Relaxed surfaces of Ba2PI (R-3m)

Miller indices refer to the conventional cell with roughly a = 4.8 Å, c = 23.3 Å. A slab's termination, or an adsorbate's site, needn't be the most stable one. Unless it was free, the lattice is the bulk crystal's, which may come from another functional.

A (0001) slab (8 Ba, 4 I and 4 P atoms), relaxed in r2SCAN:
16
Lattice="4.7574 0 0 0 8.2401 0 0 0 32.4576" pbc="T T F"
I 0 0.084 8.109
Ba 2.379 6.975 10.342
Ba 0 2.652 10.48
P 0 5.482 12.009
P 2.379 1.384 12.131
Ba 2.379 4.165 13.701
Ba 0 8.197 13.748
I 0 2.755 16.211
I 2.379 6.859 16.247
Ba 2.379 1.416 18.71
Ba 0 5.449 18.757
P 0 8.23 20.327
P 2.379 4.132 20.449
Ba 2.379 6.962 21.978
Ba 0 2.639 22.116
I 2.379 1.29 24.348

A (0001) slab (4 Ba, 2 I and 2 P atoms), relaxed in r2SCAN with the first 3 atoms held:
8
Lattice="4.7574 0 0 -2.3787 4.1201 0 0 0 29.9511" pbc="T T F"
I 0 0 13.722
Ba 0 2.747 16.229
P 2.379 1.373 17.887
Ba 0 0 8.054
P 0 2.747 9.595
Ba 2.379 1.373 11.381
Ba 0 0 19.871
I 0 2.747 21.89

A (10-17) slab (24 Ba, 12 I and 12 P atoms), relaxed in r2SCAN:
48
Lattice="9.5149 0 0 -2.3787 12.7196 0 0 0 31.9869" pbc="T T F"
I -0.003 7.855 7.895
Ba 2.278 5.344 8.948
Ba 7.237 5.342 8.948
P 4.753 3.32 9.404
P 0.004 3.245 9.514
Ba 2.4 1.287 9.743
Ba 7.114 1.304 9.759
I 2.407 11.328 10.577
I 7.106 11.333 10.561
Ba -0.002 8.639 11.456
Ba 4.759 8.67 11.633
P 2.387 6.527 11.911
P 7.127 6.523 11.911
Ba 4.755 4.411 12.336
Ba 0.002 4.409 12.415
I 2.387 1.697 13.318
I 7.128 1.705 13.328
Ba 2.374 11.739 14.295
Ba 7.141 11.737 14.272
P -0.001 9.618 14.609
P 4.759 9.61 14.644
Ba 2.361 7.504 14.963
Ba 7.154 7.503 14.964
I 0.002 4.805 16.019
I 4.755 4.801 15.968
Ba 2.397 2.102 17.024
Ba 7.118 2.103 17.023
P 7.135 12.715 17.342
P 2.38 12.708 17.378
Ba 0.005 10.586 17.692
Ba 4.752 10.589 17.715
I 2.37 7.908 18.669
I 7.145 7.9 18.659
Ba 4.755 5.197 19.572
Ba 0.002 5.195 19.651
P 2.37 3.079 20.076
P 7.145 3.083 20.076
Ba -0.002 0.936 20.354
Ba 4.76 0.966 20.531
I -0.028 10.997 21.41
I 4.788 10.993 21.426
Ba 2.357 8.319 22.244
Ba 7.159 8.302 22.228
P 4.753 6.36 22.473
P 0.005 6.285 22.583
Ba 2.48 4.262 23.039
Ba 7.035 4.264 23.039
I 4.76 1.751 24.092

A (1 0 -1 10) slab (14 Ba, 7 I and 7 P atoms), relaxed in r2SCAN:
28
Lattice="4.7574 0 0 0 16.0617 0 0 0 30.0296" pbc="T T F"
Ba 0 9.252 8.065
I 0 15.329 8.683
P 2.379 7.373 8.804
Ba 0 5.415 9.479
Ba 2.379 13.136 10.036
P 0 10.948 10.666
I 2.379 3.023 10.761
Ba 2.379 8.997 11.541
Ba 0 0.488 12.095
I 0 6.497 12.895
P 2.379 14.488 12.893
Ba 0 12.496 13.551
Ba 2.379 3.983 14.321
P 0 1.97 15.015
I 2.379 10.001 15.015
Ba 2.379 16.019 15.709
Ba 0 7.506 16.478
P 2.379 5.515 17.137
I 0 13.505 17.135
Ba 0 3.453 17.935
Ba 2.379 11.005 18.489
I 2.379 0.918 19.268
P 0 9.055 19.364
Ba 2.379 6.867 19.994
Ba 0 14.587 20.551
P 2.379 12.63 21.226
I 0 4.674 21.346
Ba 0 10.75 21.965
